Relaxed structures from a DFT study of H at the Σ9 (221)[1-10] symmetric tilt grain boundary in fcc Cu

They can include metastable forms and reference structures, such as a clean host or a free molecule. Learned potentials proposed many of the starting structures, and made any amorphous part.

A periodic cell (Cu160H), relaxed in r2SCAN with the first 24 atoms held:
161
Lattice="5.0567 7.5851 0 -5.0567 7.5851 0 0 0 24.3459" pbc="T T T"
Cu 0 0.867 0.545
Cu -2.528 8.452 0.545
Cu 0 8.452 0.545
Cu 2.528 8.452 0.545
Cu -1.264 2.915 1.049
Cu 1.264 2.915 1.049
Cu -1.264 10.5 1.049
Cu 1.264 10.5 1.049
Cu -2.529 5.087 1.557
Cu 0 5.087 1.557
Cu 2.529 5.087 1.557
Cu 0 12.672 1.557
Cu -3.793 8.88 22.789
Cu -1.264 8.88 22.789
Cu 1.264 8.88 22.789
Cu 3.793 8.88 22.789
Cu -2.529 6.708 23.297
Cu 0 6.707 23.297
Cu 2.529 6.708 23.297
Cu 0 14.293 23.297
Cu -1.264 4.66 23.801
Cu 1.264 4.66 23.801
Cu -1.264 12.245 23.801
Cu 1.264 12.245 23.801
Cu -3.789 7.14 2.215
Cu -1.261 7.14 2.216
Cu 1.267 7.141 2.216
Cu 3.796 7.141 2.215
Cu 0.007 1.673 2.858
Cu -2.522 9.258 2.858
Cu 0.007 9.257 2.859
Cu 2.536 9.258 2.858
Cu -1.257 3.807 3.383
Cu 1.272 3.807 3.383
Cu -1.257 11.392 3.384
Cu 1.272 11.392 3.384
Cu -2.519 5.898 3.986
Cu 0.009 5.898 3.988
Cu 2.537 5.898 3.985
Cu 0.009 13.483 3.985
Cu -3.78 7.988 4.617
Cu -1.252 7.989 4.617
Cu 1.277 7.989 4.617
Cu 3.805 7.988 4.616
Cu 0.014 2.531 5.188
Cu -2.514 10.116 5.188
Cu 0.014 10.116 5.189
Cu 2.542 10.116 5.188
Cu -1.25 4.638 5.769
Cu 1.279 4.638 5.769
Cu -1.25 12.224 5.769
Cu 1.279 12.224 5.769
Cu -2.51 6.725 6.394
Cu 0.018 6.727 6.395
Cu 2.547 6.725 6.393
Cu 0.018 14.31 6.394
Cu -3.773 8.833 6.975
Cu -1.245 8.832 6.977
Cu 1.283 8.831 6.977
Cu 3.812 8.833 6.975
Cu 0.021 3.375 7.547
Cu -2.507 10.959 7.547
Cu 0.021 10.959 7.546
Cu 2.548 10.959 7.547
Cu -1.239 5.466 8.174
Cu 1.287 5.467 8.174
Cu -1.241 13.05 8.176
Cu 1.289 13.05 8.176
Cu -5.032 7.558 8.779
Cu -2.504 7.556 8.779
Cu 0.025 7.557 8.788
Cu 2.554 7.556 8.779
Cu -1.236 2.106 9.307
Cu 1.289 2.106 9.307
Cu -1.238 9.691 9.31
Cu 1.292 9.69 9.311
Cu -2.493 4.225 9.942
Cu 0.029 4.222 9.949
Cu 2.552 4.225 9.941
Cu 0.03 11.807 9.943
Cu -3.764 6.275 10.603
Cu -1.235 6.277 10.607
Cu 1.298 6.276 10.607
Cu 3.826 6.274 10.602
Cu 0.036 0.859 11.12
Cu -2.499 8.446 11.113
Cu 2.57 8.445 11.115
Cu 0.035 8.458 11.117
Cu -1.228 2.908 11.624
Cu 1.296 2.908 11.623
Cu -1.243 10.519 11.616
Cu 1.311 10.519 11.617
Cu -2.525 6.685 12.703
Cu 0.025 6.677 12.709
Cu 2.575 6.683 12.703
Cu 0.025 14.282 12.712
Cu -1.24 4.656 13.22
Cu 1.29 4.655 13.22
H 0.026 8.384 13.204
Cu -1.233 12.234 13.238
Cu 1.283 12.236 13.237
Cu 0.027 2.487 13.733
Cu -2.516 10.088 13.738
Cu 0.028 10.092 13.736
Cu 2.572 10.087 13.737
Cu -3.769 8.016 14.385
Cu -1.252 8.012 14.396
Cu 1.301 8.013 14.396
Cu 3.817 8.015 14.385
Cu -2.503 5.903 15.031
Cu 0.021 5.878 15.047
Cu 2.545 5.902 15.032
Cu 0.021 13.487 15.038
Cu -1.242 3.763 15.566
Cu 1.284 3.763 15.567
Cu 1.287 11.349 15.566
Cu -1.245 11.35 15.567
Cu 0.02 1.671 16.163
Cu -2.507 9.255 16.163
Cu 0.02 9.266 16.188
Cu 2.547 9.255 16.163
Cu -3.776 7.166 16.794
Cu -1.245 7.167 16.795
Cu 1.277 7.167 16.796
Cu 3.808 7.166 16.795
Cu -2.512 5.041 17.365
Cu 0.016 5.038 17.376
Cu 2.544 5.041 17.367
Cu 0.016 12.626 17.369
Cu -1.25 2.93 17.949
Cu 1.28 2.929 17.949
Cu -1.252 10.52 17.955
Cu 1.282 10.52 17.956
Cu 0.012 0.845 18.572
Cu -2.516 8.43 18.575
Cu 0.012 8.43 18.581
Cu 2.54 8.429 18.574
Cu -3.781 6.324 19.157
Cu -1.253 6.323 19.157
Cu 1.277 6.323 19.157
Cu 3.803 6.323 19.157
Cu -2.517 4.197 19.728
Cu 0.01 4.194 19.728
Cu 2.537 4.197 19.729
Cu 0.01 11.783 19.729
Cu -1.258 2.104 20.358
Cu 1.271 2.104 20.358
Cu -1.258 9.691 20.36
Cu 1.271 9.69 20.361
Cu 0.006 0.014 20.962
Cu -2.522 7.6 20.963
Cu 0.006 7.598 20.963
Cu 2.534 7.6 20.964
Cu -1.259 5.464 21.488
Cu 1.269 5.464 21.488
Cu -1.26 13.05 21.488
Cu 1.27 13.05 21.488
Cu 0.002 3.346 22.131
Cu -2.527 10.933 22.131
Cu 0.002 10.933 22.131
Cu 2.531 10.932 22.131

A periodic cell (Cu160H), relaxed in r2SCAN with the first 24 atoms held:
161
Lattice="5.0567 7.5851 0 -5.0567 7.5851 0 0 0 24.3459" pbc="T T T"
Cu 0 0.867 0.545
Cu -2.528 8.452 0.545
Cu 0 8.452 0.545
Cu 2.528 8.452 0.545
Cu -1.264 2.915 1.049
Cu 1.264 2.915 1.049
Cu -1.264 10.5 1.049
Cu 1.264 10.5 1.049
Cu -2.529 5.087 1.557
Cu 0 5.087 1.557
Cu 2.529 5.087 1.557
Cu 0 12.672 1.557
Cu -3.793 8.88 22.789
Cu -1.264 8.88 22.789
Cu 1.264 8.88 22.789
Cu 3.793 8.88 22.789
Cu -2.529 6.708 23.297
Cu 0 6.707 23.297
Cu 2.529 6.708 23.297
Cu 0 14.293 23.297
Cu -1.264 4.66 23.801
Cu 1.264 4.66 23.801
Cu -1.264 12.245 23.801
Cu 1.264 12.245 23.801
Cu -3.789 7.141 2.213
Cu -1.261 7.141 2.215
Cu 1.267 7.14 2.215
Cu 3.795 7.14 2.214
Cu 0.006 1.673 2.857
Cu -2.521 9.258 2.857
Cu 0.008 9.258 2.857
Cu 2.535 9.258 2.857
Cu -1.257 3.808 3.382
Cu 1.272 3.808 3.383
Cu -1.257 11.393 3.382
Cu 1.271 11.393 3.383
Cu -2.52 5.898 3.983
Cu 0.008 5.899 3.986
Cu 2.537 5.899 3.986
Cu 0.009 13.484 3.983
Cu -3.78 7.99 4.613
Cu -1.251 7.989 4.614
Cu 1.276 7.989 4.618
Cu 3.804 7.989 4.615
Cu 0.013 2.533 5.187
Cu -2.514 10.118 5.187
Cu 0.014 10.118 5.186
Cu 2.542 10.117 5.186
Cu -1.25 4.64 5.767
Cu 1.279 4.642 5.768
Cu -1.249 12.225 5.767
Cu 1.279 12.224 5.77
Cu -2.509 6.725 6.386
Cu 0.018 6.728 6.396
Cu 2.547 6.727 6.396
Cu 0.018 14.311 6.386
Cu -3.773 8.834 6.97
Cu -1.243 8.836 6.972
Cu 1.284 8.836 6.977
Cu 3.81 8.836 6.971
Cu 0.021 3.377 7.543
Cu -2.507 10.963 7.543
Cu 0.02 10.962 7.545
Cu 2.549 10.962 7.545
Cu -1.239 5.467 8.174
Cu 1.289 5.469 8.18
Cu -1.241 13.052 8.174
Cu 1.289 13.056 8.174
Cu -5.037 7.56 8.764
Cu -2.496 7.56 8.764
Cu 0.028 7.562 8.783
Cu 2.551 7.562 8.782
Cu -1.243 2.111 9.306
Cu 1.291 2.106 9.299
Cu -1.232 9.696 9.306
Cu 1.291 9.697 9.31
Cu -2.497 4.229 9.946
Cu 0.031 4.218 9.941
Cu 2.557 4.218 9.942
Cu 0.03 11.815 9.946
Cu -3.76 6.264 10.584
Cu -1.213 6.273 10.598
Cu 1.296 6.273 10.612
Cu 3.805 6.273 10.6
Cu -0.004 0.883 11.099
Cu -2.453 8.467 11.103
Cu 0.044 8.454 11.128
Cu 2.555 8.454 11.126
Cu -1.234 2.925 11.628
Cu 1.298 2.928 11.623
Cu -1.226 10.509 11.627
Cu 1.299 10.513 11.625
H -3.762 7.534 11.877
Cu -2.469 6.686 12.728
Cu 0.029 6.702 12.716
Cu 2.548 6.703 12.717
Cu -0.009 14.276 12.727
Cu -1.237 4.651 13.238
Cu 1.289 4.654 13.232
Cu -1.242 12.238 13.235
Cu 1.289 12.228 13.249
Cu 0.027 2.487 13.738
Cu -2.499 10.072 13.738
Cu 0.028 10.065 13.733
Cu 2.556 10.064 13.733
Cu -3.768 8.012 14.43
Cu -1.237 8.016 14.402
Cu 1.288 8.014 14.397
Cu 3.814 8.017 14.403
Cu -2.508 5.896 15.045
Cu 0.022 5.899 15.039
Cu 2.549 5.899 15.038
Cu 0.022 13.482 15.043
Cu -1.244 3.761 15.568
Cu 1.286 3.762 15.565
Cu -1.242 11.347 15.567
Cu 1.285 11.343 15.572
Cu 0.018 1.673 16.173
Cu -2.506 9.259 16.173
Cu 0.021 9.256 16.171
Cu 2.548 9.256 16.171
Cu -3.776 7.164 16.811
Cu -1.247 7.165 16.802
Cu 1.281 7.166 16.799
Cu 3.808 7.165 16.802
Cu -2.512 5.038 17.373
Cu 0.015 5.039 17.369
Cu 2.545 5.039 17.368
Cu 0.016 12.623 17.372
Cu -1.25 2.931 17.954
Cu 1.279 2.933 17.953
Cu -1.249 10.517 17.954
Cu 1.279 10.515 17.956
Cu 0.011 0.846 18.579
Cu -2.517 8.43 18.579
Cu 0.013 8.43 18.578
Cu 2.54 8.429 18.578
Cu -3.782 6.322 19.163
Cu -1.253 6.322 19.161
Cu 1.275 6.322 19.158
Cu 3.804 6.322 19.161
Cu -2.518 4.195 19.73
Cu 0.009 4.196 19.729
Cu 2.538 4.196 19.729
Cu 0.01 11.78 19.73
Cu -1.258 2.105 20.361
Cu 1.271 2.105 20.36
Cu -1.257 9.69 20.361
Cu 1.271 9.689 20.362
Cu 0.006 0.015 20.965
Cu -2.522 7.599 20.964
Cu 0.006 7.598 20.964
Cu 2.534 7.599 20.964
Cu -1.259 5.464 21.489
Cu 1.27 5.465 21.488
Cu -1.259 13.049 21.489
Cu 1.269 13.049 21.49
Cu 0.002 3.348 22.131
Cu -2.526 10.933 22.131
Cu 0.002 10.933 22.132
Cu 2.53 10.933 22.131

A periodic cell (Cu160H), relaxed in r2SCAN with the first 24 atoms held:
161
Lattice="5.0567 7.5851 0 -5.0567 7.5851 0 0 0 24.3459" pbc="T T T"
Cu 0 0.867 0.545
Cu -2.528 8.452 0.545
Cu 0 8.452 0.545
Cu 2.528 8.452 0.545
Cu -1.264 2.915 1.049
Cu 1.264 2.915 1.049
Cu -1.264 10.5 1.049
Cu 1.264 10.5 1.049
Cu -2.529 5.087 1.557
Cu 0 5.087 1.557
Cu 2.529 5.087 1.557
Cu 0 12.672 1.557
Cu -3.793 8.88 22.789
Cu -1.264 8.88 22.789
Cu 1.264 8.88 22.789
Cu 3.793 8.88 22.789
Cu -2.529 6.708 23.297
Cu 0 6.707 23.297
Cu 2.529 6.708 23.297
Cu 0 14.293 23.297
Cu -1.264 4.66 23.801
Cu 1.264 4.66 23.801
Cu -1.264 12.245 23.801
Cu 1.264 12.245 23.801
Cu -3.789 7.142 2.215
Cu -1.261 7.142 2.214
Cu 1.267 7.142 2.214
Cu 3.796 7.142 2.214
Cu 0.007 1.677 2.855
Cu -2.522 9.262 2.855
Cu 0.006 9.262 2.857
Cu 2.536 9.263 2.857
Cu -1.257 3.813 3.383
Cu 1.272 3.812 3.382
Cu -1.257 11.398 3.382
Cu 1.272 11.398 3.384
Cu -2.52 5.904 3.986
Cu 0.008 5.905 3.983
Cu 2.538 5.905 3.982
Cu 0.009 13.489 3.986
Cu -3.781 7.997 4.615
Cu -1.254 7.997 4.614
Cu 1.276 7.998 4.612
Cu 3.806 7.998 4.613
Cu 0.013 2.541 5.183
Cu -2.514 10.126 5.183
Cu 0.013 10.127 5.187
Cu 2.542 10.127 5.187
Cu -1.25 4.648 5.77
Cu 1.279 4.651 5.762
Cu -1.25 12.234 5.769
Cu 1.278 12.233 5.772
Cu -2.512 6.738 6.393
Cu 0.016 6.74 6.385
Cu 2.548 6.74 6.384
Cu 0.019 14.323 6.393
Cu -3.774 8.85 6.97
Cu -1.247 8.848 6.972
Cu 3.813 8.85 6.971
Cu 1.283 8.851 6.969
Cu 0.022 3.387 7.54
Cu -2.51 10.972 7.54
Cu 0.019 10.972 7.551
Cu 2.549 10.972 7.551
Cu -1.242 5.482 8.171
Cu 1.288 5.484 8.158
Cu -1.24 13.068 8.172
Cu 1.287 13.064 8.18
Cu -5.026 7.58 8.773
Cu -2.509 7.58 8.773
Cu 0.018 7.587 8.765
Cu 2.562 7.588 8.764
Cu -1.234 2.123 9.311
Cu 1.29 2.12 9.314
Cu -1.242 9.707 9.311
Cu 1.29 9.702 9.314
Cu 0.027 4.235 9.929
Cu 2.56 4.234 9.929
Cu -2.498 4.237 9.953
Cu 0.028 11.821 9.952
Cu 1.295 6.349 10.51
Cu -3.762 6.296 10.601
Cu -1.25 6.307 10.577
Cu 3.839 6.307 10.578
Cu 0.037 0.872 11.135
Cu -2.494 8.457 11.134
Cu 0.024 8.474 11.135
Cu 2.575 8.473 11.136
Cu -1.221 2.935 11.626
Cu 1.298 2.917 11.629
Cu -1.241 10.52 11.626
Cu 1.298 10.511 11.624
H 1.289 5.717 12.065
Cu -2.506 6.683 12.708
Cu -0.001 6.675 12.711
Cu 2.575 6.674 12.712
Cu 0.022 14.267 12.708
Cu 1.288 12.228 13.239
Cu -1.262 4.628 13.268
Cu 1.289 4.586 13.329
Cu -1.219 12.213 13.27
Cu 0.023 2.457 13.738
Cu -2.498 10.041 13.739
Cu 0.03 10.038 13.722
Cu 2.552 10.039 13.722
Cu -3.771 7.993 14.392
Cu -1.238 7.99 14.385
Cu 1.287 7.994 14.402
Cu 3.811 7.99 14.384
Cu -2.511 5.888 15.042
Cu 0.022 13.473 15.043
Cu 0.014 5.886 15.063
Cu 2.555 5.886 15.063
Cu -1.244 3.74 15.574
Cu 1.284 3.736 15.603
Cu -1.245 11.325 15.576
Cu 1.283 11.329 15.559
Cu 0.016 1.646 16.169
Cu -2.508 9.23 16.169
Cu 0.017 9.24 16.166
Cu 2.548 9.241 16.165
Cu -3.777 7.151 16.802
Cu -1.25 7.154 16.807
Cu 1.28 7.155 16.807
Cu 3.81 7.155 16.807
Cu -2.513 5.025 17.369
Cu 0.014 5.026 17.384
Cu 2.544 5.026 17.384
Cu 0.014 12.61 17.37
Cu 1.278 10.504 17.949
Cu -1.249 2.917 17.955
Cu 1.278 2.912 17.962
Cu -1.252 10.502 17.955
Cu 0.013 0.832 18.582
Cu -2.518 8.417 18.582
Cu 0.011 8.421 18.579
Cu 2.54 8.421 18.579
Cu -3.782 6.31 19.159
Cu -1.254 6.313 19.163
Cu 1.275 6.315 19.164
Cu 3.804 6.313 19.163
Cu -2.519 4.186 19.728
Cu 0.01 4.187 19.735
Cu 2.537 4.186 19.735
Cu 0.009 11.771 19.729
Cu -1.257 2.098 20.362
Cu 1.271 2.097 20.366
Cu -1.259 9.683 20.362
Cu 1.271 9.683 20.361
Cu -5.05 7.593 20.966
Cu -2.523 7.592 20.965
Cu 0.006 7.594 20.965
Cu 2.535 7.594 20.966
Cu -1.26 5.46 21.489
Cu 1.269 5.461 21.491
Cu -1.258 13.045 21.49
Cu 1.269 13.044 21.488
Cu 0.002 3.345 22.135
Cu -2.526 10.93 22.135
Cu 0.002 10.93 22.131
Cu 2.531 10.93 22.131

A periodic cell (Cu160H), relaxed in r2SCAN with the first 24 atoms held:
161
Lattice="5.0567 7.5851 0 -5.0567 7.5851 0 0 0 24.3459" pbc="T T T"
Cu 0 0.867 0.545
Cu -2.528 8.452 0.545
Cu 0 8.452 0.545
Cu 2.528 8.452 0.545
Cu -1.264 2.915 1.049
Cu 1.264 2.915 1.049
Cu -1.264 10.5 1.049
Cu 1.264 10.5 1.049
Cu -2.529 5.087 1.557
Cu 0 5.087 1.557
Cu 2.529 5.087 1.557
Cu 0 12.672 1.557
Cu -3.793 8.88 22.789
Cu -1.264 8.88 22.789
Cu 1.264 8.88 22.789
Cu 3.793 8.88 22.789
Cu -2.529 6.708 23.297
Cu 0 6.707 23.297
Cu 2.529 6.708 23.297
Cu 0 14.293 23.297
Cu -1.264 4.66 23.801
Cu 1.264 4.66 23.801
Cu -1.264 12.245 23.801
Cu 1.264 12.245 23.801
Cu -3.789 7.14 2.214
Cu -1.261 7.139 2.214
Cu 1.267 7.139 2.215
Cu 3.796 7.14 2.214
Cu 0.007 1.671 2.856
Cu -2.521 9.256 2.857
Cu 0.008 9.256 2.858
Cu 2.536 9.256 2.857
Cu -1.257 3.806 3.382
Cu 1.272 3.806 3.382
Cu -1.256 11.39 3.383
Cu 1.271 11.39 3.383
Cu -2.52 5.896 3.984
Cu 0.009 5.897 3.985
Cu 2.538 5.896 3.984
Cu 0.009 13.481 3.984
Cu -3.78 7.986 4.615
Cu -1.252 7.986 4.616
Cu 1.277 7.987 4.616
Cu 3.805 7.986 4.615
Cu 0.014 2.528 5.183
Cu -2.515 10.113 5.186
Cu 0.014 10.112 5.189
Cu 2.542 10.113 5.186
Cu -1.249 4.636 5.766
Cu 1.279 4.636 5.766
Cu -1.249 12.22 5.767
Cu 1.279 12.22 5.768
Cu -2.511 6.721 6.392
Cu 0.018 6.723 6.393
Cu 2.547 6.721 6.391
Cu 0.018 14.305 6.39
Cu -3.773 8.828 6.972
Cu -1.246 8.828 6.976
Cu 1.285 8.828 6.976
Cu 3.812 8.828 6.972
Cu 0.021 3.369 7.536
Cu -2.507 10.956 7.543
Cu 0.021 10.956 7.547
Cu 2.549 10.956 7.543
Cu -1.242 5.463 8.173
Cu 1.29 5.463 8.173
Cu -1.24 13.045 8.175
Cu 1.288 13.046 8.176
Cu -5.032 7.546 8.772
Cu 2.555 7.55 8.777
Cu -2.505 7.55 8.777
Cu 0.025 7.551 8.781
Cu -1.236 2.1 9.3
Cu 1.29 2.1 9.301
Cu -1.237 9.688 9.306
Cu 1.29 9.687 9.307
Cu -2.502 4.22 9.941
Cu 0.029 4.217 9.916
Cu 2.561 4.219 9.942
Cu 0.03 11.802 9.948
Cu -3.761 6.267 10.615
Cu -1.234 6.276 10.61
Cu 1.296 6.275 10.609
Cu 3.823 6.266 10.614
Cu 0.037 0.846 11.094
Cu -2.49 8.442 11.108
Cu 0.037 8.444 11.112
Cu 2.563 8.442 11.108
Cu -1.264 2.893 11.615
Cu 1.331 2.893 11.616
Cu -1.226 10.493 11.628
Cu 1.294 10.492 11.628
H 0.028 3.747 12.457
Cu -2.509 6.719 12.717
Cu 0.022 6.723 12.722
Cu 2.554 6.718 12.717
Cu 0.022 14.307 12.718
Cu -1.278 4.676 13.241
Cu 1.326 4.676 13.243
Cu -1.232 12.249 13.217
Cu 1.279 12.249 13.216
Cu -2.482 10.069 13.748
Cu 0.027 10.071 13.736
Cu 2.536 10.07 13.748
Cu 0.027 2.476 13.76
Cu -3.769 8.025 14.398
Cu -1.24 8.014 14.403
Cu 1.285 8.014 14.402
Cu 3.815 8.025 14.398
Cu -2.512 5.906 15.038
Cu 0.021 5.902 15.046
Cu 2.553 5.906 15.038
Cu 0.02 13.493 15.034
Cu -1.25 3.771 15.58
Cu 1.29 3.771 15.581
Cu -1.242 11.358 15.562
Cu 1.282 11.358 15.562
Cu 0.019 1.682 16.171
Cu -2.508 9.262 16.172
Cu 0.019 9.264 16.166
Cu 2.546 9.262 16.171
Cu -3.776 7.171 16.8
Cu -1.249 7.172 16.803
Cu 1.28 7.173 16.803
Cu 3.808 7.171 16.8
Cu -2.515 5.046 17.373
Cu 0.015 5.045 17.375
Cu 2.545 5.047 17.373
Cu 0.015 12.632 17.368
Cu -1.25 10.522 17.95
Cu 1.278 10.522 17.949
Cu -1.25 2.935 17.958
Cu 1.279 2.935 17.959
Cu 0.011 0.849 18.575
Cu -2.517 8.434 18.579
Cu 0.011 8.436 18.578
Cu 2.54 8.435 18.579
Cu -3.782 6.326 19.16
Cu -1.254 6.327 19.16
Cu 1.275 6.327 19.16
Cu 3.804 6.327 19.16
Cu -2.519 4.198 19.73
Cu 0.01 4.199 19.732
Cu 2.538 4.198 19.73
Cu 0.01 11.783 19.727
Cu -1.257 2.108 20.362
Cu 1.27 2.107 20.362
Cu -1.258 9.693 20.36
Cu 1.271 9.693 20.36
Cu 0.006 0.016 20.963
Cu -2.522 7.601 20.965
Cu 0.006 7.601 20.964
Cu 2.534 7.602 20.965
Cu -1.26 5.466 21.489
Cu 1.27 5.466 21.489
Cu -1.258 13.051 21.488
Cu 1.269 13.05 21.488
Cu 0.002 3.349 22.132
Cu -2.526 10.934 22.132
Cu 0.002 10.933 22.131
Cu 2.53 10.933 22.132

A periodic cell (Cu160H), relaxed in r2SCAN with the first 24 atoms held:
161
Lattice="5.0567 7.5851 0 -5.0567 7.5851 0 0 0 24.3459" pbc="T T T"
Cu 0 0.867 0.545
Cu -2.528 8.452 0.545
Cu 0 8.452 0.545
Cu 2.528 8.452 0.545
Cu -1.264 2.915 1.049
Cu 1.264 2.915 1.049
Cu -1.264 10.5 1.049
Cu 1.264 10.5 1.049
Cu -2.529 5.087 1.557
Cu 0 5.087 1.557
Cu 2.529 5.087 1.557
Cu 0 12.672 1.557
Cu -3.793 8.88 22.789
Cu -1.264 8.88 22.789
Cu 1.264 8.88 22.789
Cu 3.793 8.88 22.789
Cu -2.529 6.708 23.297
Cu 0 6.707 23.297
Cu 2.529 6.708 23.297
Cu 0 14.293 23.297
Cu -1.264 4.66 23.801
Cu 1.264 4.66 23.801
Cu -1.264 12.245 23.801
Cu 1.264 12.245 23.801
Cu -3.79 7.14 2.215
Cu -1.261 7.14 2.214
Cu 1.267 7.14 2.215
Cu 3.796 7.14 2.215
Cu 0.007 1.673 2.858
Cu -2.522 9.258 2.857
Cu 0.007 9.258 2.857
Cu 2.536 9.258 2.857
Cu -1.256 3.807 3.383
Cu 1.271 3.807 3.383
Cu -1.257 11.393 3.384
Cu 1.272 11.393 3.384
Cu -2.52 5.898 3.986
Cu 0.009 5.899 3.985
Cu 2.537 5.898 3.986
Cu 0.008 13.483 3.988
Cu -3.781 7.99 4.617
Cu -1.253 7.99 4.616
Cu 1.277 7.991 4.616
Cu 3.805 7.989 4.617
Cu 0.014 2.531 5.193
Cu -2.516 10.117 5.187
Cu 0.014 10.119 5.188
Cu 2.544 10.118 5.187
Cu -1.249 4.639 5.767
Cu 1.279 4.638 5.767
Cu -1.25 12.224 5.772
Cu 1.279 12.224 5.772
Cu -2.512 6.728 6.393
Cu 0.018 6.728 6.391
Cu 2.548 6.728 6.393
Cu 0.018 14.311 6.396
Cu -3.773 8.833 6.978
Cu -1.247 8.837 6.972
Cu 1.285 8.838 6.972
Cu 3.812 8.834 6.978
Cu -2.509 10.959 7.547
Cu 2.549 10.96 7.548
Cu 0.02 3.38 7.553
Cu 0.02 10.961 7.551
Cu -1.243 5.468 8.168
Cu 1.291 5.468 8.168
Cu -1.24 13.052 8.18
Cu 1.286 13.052 8.18
Cu -5.032 7.559 8.78
Cu -2.505 7.56 8.781
Cu 0.025 7.571 8.766
Cu 2.555 7.561 8.78
Cu -1.235 2.111 9.313
Cu 1.288 2.11 9.313
Cu -1.238 9.689 9.31
Cu 1.291 9.69 9.31
Cu -2.507 4.214 9.944
Cu 2.567 4.214 9.944
Cu 0.03 4.216 9.958
Cu 0.03 11.806 9.952
Cu -3.765 6.277 10.611
Cu -1.254 6.301 10.587
Cu 1.318 6.301 10.587
Cu 3.827 6.278 10.611
Cu 0.036 0.86 11.117
Cu -2.487 8.443 11.12
Cu 2.559 8.443 11.12
Cu 0.035 8.475 11.132
H 0.031 5.425 11.35
Cu -1.239 2.888 11.641
Cu 1.307 2.888 11.641
Cu -1.236 10.505 11.63
Cu 1.304 10.505 11.63
Cu -2.518 6.702 12.722
Cu 0.024 6.687 12.712
Cu 2.565 6.702 12.722
Cu 0.023 14.293 12.719
Cu -1.235 12.241 13.23
Cu 1.283 12.242 13.229
Cu -1.258 4.635 13.261
Cu 1.306 4.635 13.262
Cu 0.027 2.484 13.744
Cu -2.497 10.066 13.742
Cu 0.027 10.068 13.73
Cu 2.551 10.066 13.742
Cu -3.77 8.016 14.399
Cu -1.237 8.007 14.381
Cu 1.283 8.008 14.38
Cu 3.817 8.017 14.398
Cu -2.509 5.901 15.041
Cu 0.021 5.897 15.041
Cu 2.55 5.901 15.04
Cu 0.02 13.486 15.037
Cu -1.244 3.76 15.578
Cu 1.284 3.76 15.578
Cu -1.243 11.348 15.564
Cu 1.283 11.348 15.564
Cu 0.019 1.669 16.174
Cu -2.505 9.252 16.165
Cu 0.019 9.255 16.16
Cu 2.543 9.253 16.165
Cu -3.776 7.165 16.8
Cu -1.248 7.167 16.799
Cu 1.28 7.167 16.799
Cu 3.808 7.165 16.799
Cu -2.513 5.04 17.37
Cu 0.015 5.041 17.374
Cu 2.543 5.04 17.37
Cu 0.015 12.624 17.369
Cu -1.25 10.515 17.949
Cu 1.278 10.515 17.949
Cu -1.251 2.929 17.954
Cu 1.28 2.929 17.954
Cu 0.011 0.843 18.577
Cu -2.517 8.43 18.577
Cu 0.012 8.43 18.575
Cu 2.54 8.43 18.576
Cu -3.782 6.322 19.159
Cu -1.254 6.323 19.159
Cu 1.275 6.323 19.159
Cu 3.803 6.322 19.159
Cu -2.519 4.195 19.728
Cu 0.01 4.195 19.729
Cu 2.539 4.195 19.728
Cu 0.01 11.78 19.727
Cu -1.258 2.104 20.36
Cu 1.27 2.104 20.36
Cu -1.258 9.69 20.359
Cu 1.271 9.69 20.359
Cu 0.006 0.013 20.963
Cu -2.523 7.599 20.964
Cu 0.006 7.599 20.963
Cu 2.534 7.599 20.964
Cu -1.259 5.464 21.488
Cu 1.269 5.464 21.488
Cu -1.259 13.049 21.488
Cu 1.269 13.049 21.488
Cu 0.002 3.348 22.131
Cu -2.526 10.932 22.13
Cu 0.002 10.932 22.13
Cu 2.53 10.932 22.131
